Relaxed crystal structures

LiFeO2 (C2/m), relaxed in r2SCAN+U:
{"group": "C2/m", "cell": {"a": 5.226, "b": 8.658, "c": 5.151, "beta": 112.38}, "sites": [["Fe", "2a", 0, 0, 0], ["Fe", "4h", 0, 0.1729, 0.5], ["Li", "4g", 0, 0.34, 0], ["Li", "2d", 0, 0.5, 0.5], ["O", "4i", 0.2247, 0, 0.7579], ["O", "8j", 0.2364, 0.1673, 0.2637]]}

MgMnO2 (C2/m), relaxed in r2SCAN+U:
{"group": "C2/m", "cell": {"a": 5.333, "b": 9.16, "c": 5.303, "beta": 109.62}, "sites": [["Mn", "2a", 0, 0, 0], ["Mn", "4h", 0, 0.1648, 0.5], ["Mg", "4g", 0, 0.3333, 0], ["Mg", "2d", 0, 0.5, 0.5], ["O", "4i", 0.2707, 0, 0.7506], ["O", "8j", 0.2573, 0.1671, 0.2423]]}
